Relaxed structures: R-3c AlF3(01-12) on Fm-3m KCl(100)

4 cells of AlF3(01-12) on 5 of KCl(100), with [01-1-1] along [01-3]; the film is strained by +2.9% and −1.3% in the plane and +0.5% along its normal. The learned potential PET-MAD placed the film on the substrate, for up to three pairs of terminations. DFT then relaxed up to 6 Å on each side of the interface, with the rest of the substrate held and the rest of the film rigid, and the same atoms of each slab alone.

The interface (48 Al, 30 Cl, 144 F and 30 K atoms), relaxed in r2SCAN+rVV10:
252
Lattice="4.4126 8.8252 0 -8.8252 4.4126 0 0 0 53.76" pbc="T T F"
Cl -0.002 0.002 7.375
K -2.207 2.208 7.401
Cl -4.415 4.414 7.375
Cl -0.002 4.414 7.375
K -6.62 6.621 7.401
K -2.207 6.621 7.401
K 2.205 6.621 7.401
Cl -4.415 8.827 7.375
Cl -0.002 8.827 7.375
K -2.207 11.033 7.401
Cl -2.204 2.209 10.494
K -8.818 4.418 10.493
K -4.405 4.418 10.493
K 0.007 4.418 10.493
Cl -6.617 6.622 10.494
Cl -2.204 6.622 10.494
Cl 2.209 6.622 10.494
K -4.405 8.83 10.493
K 0.007 8.83 10.493
Cl -2.204 11.035 10.494
Cl 0 0 13.618
K -2.206 2.206 13.618
Cl -4.413 4.413 13.618
Cl 0 4.413 13.618
K -6.619 6.619 13.618
K -2.206 6.619 13.618
K 2.206 6.619 13.618
Cl -4.413 8.825 13.618
Cl 0 8.825 13.618
K -2.206 11.031 13.618
K 0 0 16.738
Cl -2.206 2.206 16.738
K -4.413 4.413 16.738
K 0 4.413 16.738
Cl -6.619 6.619 16.738
Cl -2.206 6.619 16.738
Cl 2.206 6.619 16.738
K -4.413 8.825 16.738
K 0 8.825 16.738
Cl -2.206 11.031 16.738
K -6.604 6.628 19.743
K -2.177 6.575 19.825
K 2.269 6.643 19.824
Cl 0.01 8.826 19.806
K -2.208 2.244 19.858
Cl -4.476 4.428 19.89
Cl 0.081 4.39 19.9
Cl -8.772 4.486 19.899
Cl -4.424 8.754 19.915
K -2.245 11.001 19.875
Cl -2.206 6.505 22.806
Cl 2.373 6.669 22.794
Cl -2.188 2.278 22.873
K 0.037 8.784 22.875
Cl -2.252 11.012 22.912
K -0.042 0.071 23.141
K -4.402 4.286 23.078
K 0.061 4.556 23.148
K -4.297 8.802 23.2
Cl -6.951 6.856 24.797
F 1.125 5.53 25.323
F -5.133 3.472 25.424
F -3.133 7.854 25.37
F -0.902 0.844 25.457
F -1.559 3.126 26.722
F 0.64 7.578 26.743
F -0.846 5.5 26.849
F -3.708 9.81 26.834
F 1.391 9.902 26.836
F -3.018 12.15 26.768
F -5.182 7.773 26.922
Al -1.199 1.333 27.042
Al -5.598 3.583 27.044
F -5.863 5.333 26.991
Al 0.975 5.768 26.98
Al -3.418 7.986 27.028
Al -6.733 6.898 27.059
F 2.776 6.137 27.207
Al -2.279 4.626 27.338
F -3.161 6.159 27.319
Al -0.069 9.072 27.329
F -0.952 10.593 27.297
Al -4.466 11.314 27.332
F 0.522 1.682 27.417
F 1.246 4.046 27.407
F -1.627 8.266 27.382
F -3.816 3.806 27.526
F 3.485 8.409 27.59
F 0.73 6.068 28.818
F -3.668 8.213 28.848
F -1.546 1.635 28.852
F -5.945 3.693 28.859
F -6.362 6.789 28.88
F -1.793 4.485 28.982
F 0.386 8.928 28.975
F -4.026 11.113 28.985
F 0.409 2.363 30.343
F 1.938 4.362 30.327
F -3.97 4.538 30.314
F -2.466 6.537 30.325
F 2.655 6.766 30.331
F 4.159 8.76 30.326
F -1.756 8.961 30.338
F -0.242 10.951 30.334
Al -1.122 1.494 30.62
Al -5.529 3.686 30.618
Al 1.095 5.908 30.609
Al -6.646 7.013 30.618
Al -3.32 8.104 30.618
Al -2.215 4.794 30.693
Al -0.006 9.212 30.699
Al -4.419 11.424 30.698
F -6.381 5.248 30.909
F -4.873 7.256 30.918
F -1.985 3.04 30.985
F -0.447 5.055 30.96
F 0.241 7.455 30.959
F 1.758 9.45 30.979
F -4.17 9.66 30.965
F -2.661 11.663 30.99
F -0.695 1.364 32.387
F -5.107 3.571 32.387
F -2.594 5.085 32.387
F 1.512 5.777 32.387
F -7.006 7.292 32.387
F -2.901 7.983 32.387
F -0.387 9.498 32.387
F -4.8 11.704 32.387
F -2.809 1.411 33.808
F -1.294 3.409 33.8
F -7.222 3.618 33.808
F -5.706 5.616 33.8
F -0.603 5.824 33.808
F 0.913 7.822 33.8
F -5.016 8.03 33.808
F -3.5 10.028 33.8
Al -1.049 1.657 34.125
Al -5.462 3.863 34.125
Al -2.152 4.966 34.124
Al 1.157 6.07 34.125
Al -6.565 7.172 34.124
Al -3.256 8.276 34.125
Al 0.054 9.379 34.124
Al -4.358 11.585 34.124
F 0.711 1.904 34.443
F -3.702 4.11 34.443
F 1.4 4.316 34.448
F 2.917 6.316 34.443
F -3.013 6.523 34.448
F -1.495 8.523 34.443
F 3.606 8.729 34.448
F -0.807 10.935 34.448
F -1.403 1.951 35.861
F -5.816 4.157 35.861
F -1.711 4.848 35.861
F 0.803 6.363 35.861
F -6.123 7.055 35.861
F -3.61 8.569 35.861
F 0.496 9.261 35.861
F -3.917 11.467 35.861
F -0.103 0.275 37.274
F -4.516 2.481 37.274
F 0.587 2.689 37.282
F 2.103 4.687 37.274
F -3.825 4.896 37.282
F -2.309 6.894 37.274
F 2.794 7.102 37.282
F -1.619 9.308 37.282
Al -0.962 1.831 37.598
Al -5.374 4.038 37.598
Al -2.065 5.141 37.599
Al 1.245 6.244 37.598
Al -6.478 7.347 37.599
Al -3.168 8.45 37.598
Al 0.141 9.554 37.599
Al -4.271 11.76 37.599
F -1.823 3.388 37.922
F -0.305 5.388 37.917
F -6.235 5.594 37.922
F -4.718 7.594 37.917
F 0.384 7.801 37.922
F 1.901 9.8 37.917
F -4.029 10.007 37.922
F -2.511 12.007 37.917
F -0.52 1.714 39.335
F -4.933 3.92 39.335
F -2.419 5.435 39.335
F 1.686 6.126 39.335
F -6.832 7.641 39.335
F -2.726 8.332 39.335
F -0.213 9.847 39.335
F -4.625 12.053 39.335
F -1.119 3.759 40.748
F -5.532 5.965 40.748
F 1.087 8.171 40.748
F -3.325 10.378 40.748
F -2.635 1.761 40.755
F -7.047 3.967 40.755
F -0.429 6.173 40.755
F -4.841 8.38 40.755
Al -0.872 2.001 41.038
Al -5.285 4.207 41.038
Al 1.334 6.414 41.038
Al -3.078 8.62 41.038
Al -1.972 5.313 41.118
Al -6.384 7.519 41.118
Al 0.235 9.725 41.118
Al -4.178 11.932 41.118
F 0.879 2.253 41.403
F -3.533 4.459 41.403
F 1.572 4.665 41.402
F 3.086 6.666 41.403
F -2.84 6.871 41.402
F -1.327 8.872 41.403
F 3.779 9.078 41.402
F -0.634 11.284 41.402
F -1.271 2.306 42.75
F -5.683 4.512 42.75
F 0.936 6.718 42.75
F -3.477 8.925 42.75
F -1.572 5.2 42.891
F -5.985 7.406 42.891
F 0.634 9.612 42.891
F -3.778 11.819 42.891
F 0.06 0.597 44.298
F -4.353 2.803 44.298
F 0.765 2.907 44.349
F 2.266 5.01 44.298
F -3.648 5.113 44.349
F -2.146 7.216 44.298
F 2.971 7.32 44.349
F -1.441 9.526 44.349
Al -0.808 2.13 44.408
Al -5.22 4.336 44.408
Al 1.398 6.542 44.408
Al -3.014 8.749 44.408
Al -1.872 5.439 44.762
Al -6.285 7.645 44.762
Al 0.334 9.852 44.762
Al -4.079 12.058 44.762
F -2.261 1.295 44.913
F -6.674 3.501 44.913
F -0.055 5.708 44.913
F -4.468 7.914 44.913
F -1.531 3.641 44.957
F -5.943 5.848 44.957
F 0.676 8.054 44.957
F -3.737 10.26 44.957
F -2.221 5.726 46.367
F -6.633 7.932 46.367
F -0.014 10.138 46.367
F -4.427 12.345 46.367

The strained slab of R-3c AlF3(01-12) alone (48 Al and 144 F atoms), relaxed in r2SCAN+rVV10:
192
Lattice="4.4126 8.8252 0 -8.8252 4.4126 0 0 0 34.56" pbc="T T F"
F -0.843 1.105 6.845
F -5.312 3.326 6.796
F 1.326 5.526 6.811
F -3.071 7.726 6.828
F -1.559 3.176 8.239
F -5.974 5.393 8.216
F 0.64 7.591 8.229
F -3.764 9.798 8.223
F -0.829 5.521 8.26
F -5.231 7.721 8.259
F 1.389 9.934 8.261
F -3.039 12.141 8.258
Al -1.212 1.383 8.44
Al -5.635 3.594 8.403
Al 0.986 5.795 8.415
Al -3.418 8.003 8.428
F -3.86 3.925 8.806
Al -2.286 4.694 8.755
F 2.759 6.128 8.824
Al -6.694 6.899 8.757
Al -0.075 9.109 8.754
Al -4.492 11.308 8.757
F 0.556 1.718 8.868
F 1.263 4.018 8.857
F -3.147 6.229 8.889
F -1.648 8.336 8.851
F 3.468 8.428 8.885
F -0.93 10.647 8.855
F -1.526 1.65 10.287
F -5.903 3.821 10.27
F 0.701 6.038 10.274
F -3.718 8.25 10.283
F -1.837 4.515 10.416
F -6.235 6.741 10.417
F 0.377 8.951 10.415
F -4.037 11.131 10.417
F 0.441 2.368 11.767
F 1.948 4.364 11.769
F -3.971 4.567 11.765
F -2.461 6.569 11.768
F 2.649 6.77 11.765
F 4.155 8.776 11.772
F -1.762 8.978 11.771
F -0.251 10.981 11.769
Al -1.117 1.514 12.049
Al -5.528 3.716 12.044
Al 1.088 5.925 12.045
Al -3.324 8.13 12.049
Al -2.22 4.822 12.13
Al -6.631 7.029 12.13
Al -0.011 9.235 12.131
Al -4.425 11.44 12.13
F -1.974 3.064 12.412
F -0.457 5.079 12.409
F -6.378 5.269 12.405
F -4.867 7.279 12.411
F 0.229 7.474 12.407
F 1.75 9.494 12.415
F -4.178 9.681 12.413
F -2.66 11.693 12.406
F -0.696 1.387 13.831
F -5.108 3.593 13.831
F -2.595 5.108 13.831
F 1.51 5.799 13.831
F -7.007 7.314 13.831
F -2.902 8.006 13.831
F -0.388 9.52 13.831
F -4.801 11.727 13.831
F -1.295 3.432 15.244
F -5.707 5.638 15.244
F 0.911 7.845 15.244
F -3.501 10.051 15.244
F -2.811 1.434 15.252
F -7.223 3.64 15.252
F -0.604 5.846 15.252
F -5.017 8.053 15.252
Al -1.05 1.679 15.568
Al -5.463 3.886 15.568
Al -2.153 4.989 15.568
Al 1.156 6.092 15.568
Al -6.566 7.195 15.568
Al -3.257 8.298 15.568
Al 0.053 9.401 15.568
Al -4.36 11.607 15.568
F 0.71 1.926 15.887
F -3.703 4.132 15.887
F 1.399 4.339 15.892
F 2.916 6.339 15.887
F -3.014 6.545 15.892
F -1.496 8.545 15.887
F 3.605 8.751 15.892
F -0.808 10.958 15.892
F -1.404 1.973 17.305
F -5.817 4.179 17.305
F -1.712 4.871 17.305
F 0.802 6.386 17.305
F -6.124 7.077 17.305
F -3.611 8.592 17.305
F 0.495 9.283 17.305
F -3.918 11.49 17.305
F -0.104 0.297 18.718
F -4.517 2.503 18.718
F 0.586 2.712 18.725
F 2.102 4.71 18.718
F -3.826 4.918 18.725
F -2.311 6.916 18.718
F 2.792 7.124 18.725
F -1.62 9.331 18.725
Al -0.963 1.854 19.042
Al -5.375 4.06 19.042
Al -2.066 5.163 19.042
Al 1.244 6.266 19.042
Al -6.479 7.37 19.042
Al -3.169 8.473 19.042
Al 0.14 9.576 19.042
Al -4.273 11.782 19.042
F -1.824 3.41 19.366
F -0.306 5.41 19.361
F -6.236 5.617 19.366
F -4.719 7.616 19.361
F 0.383 7.823 19.366
F 1.9 9.823 19.361
F -4.03 10.029 19.366
F -2.512 12.029 19.361
F -0.521 1.736 20.779
F -4.934 3.942 20.779
F -2.42 5.457 20.779
F 1.685 6.149 20.779
F -6.833 7.663 20.779
F -2.728 8.355 20.779
F -0.214 9.87 20.779
F -4.626 12.076 20.779
F -2.636 1.783 22.199
F -1.12 3.781 22.192
F -7.048 3.989 22.199
F -5.533 5.987 22.192
F -0.43 6.196 22.199
F 1.086 8.194 22.192
F -4.842 8.402 22.199
F -3.326 10.4 22.192
Al -0.873 2.024 22.482
Al -5.286 4.23 22.482
Al 1.333 6.436 22.482
Al -3.08 8.642 22.482
Al -1.973 5.335 22.562
Al -6.385 7.542 22.562
Al 0.234 9.748 22.562
Al -4.179 11.954 22.562
F 0.878 2.276 22.847
F -3.534 4.482 22.847
F 1.571 4.687 22.846
F 3.084 6.688 22.847
F -2.841 6.894 22.846
F -1.328 8.894 22.847
F 3.778 9.1 22.846
F -0.635 11.306 22.846
F -1.272 2.328 24.194
F -5.684 4.534 24.194
F 0.935 6.741 24.194
F -3.478 8.947 24.194
F -1.573 5.222 24.335
F -5.986 7.428 24.335
F 0.633 9.635 24.335
F -3.78 11.841 24.335
F 0.059 0.619 25.741
F -4.354 2.826 25.741
F 2.265 5.032 25.741
F -2.148 7.238 25.741
F 0.764 2.929 25.793
F -3.649 5.136 25.793
F 2.97 7.342 25.793
F -1.442 9.548 25.793
Al -0.809 2.152 25.852
Al -5.221 4.359 25.852
Al 1.397 6.565 25.852
Al -3.015 8.771 25.852
Al -1.873 5.461 26.205
Al -6.286 7.668 26.205
Al 0.333 9.874 26.205
Al -4.08 12.08 26.205
F -2.263 1.317 26.357
F -6.675 3.524 26.357
F -1.532 3.664 26.401
F -0.056 5.73 26.357
F -5.944 5.87 26.401
F -4.469 7.936 26.357
F 0.675 8.076 26.401
F -3.738 10.283 26.401
F -2.222 5.748 27.811
F -6.634 7.955 27.811
F -0.016 10.161 27.811
F -4.428 12.367 27.811
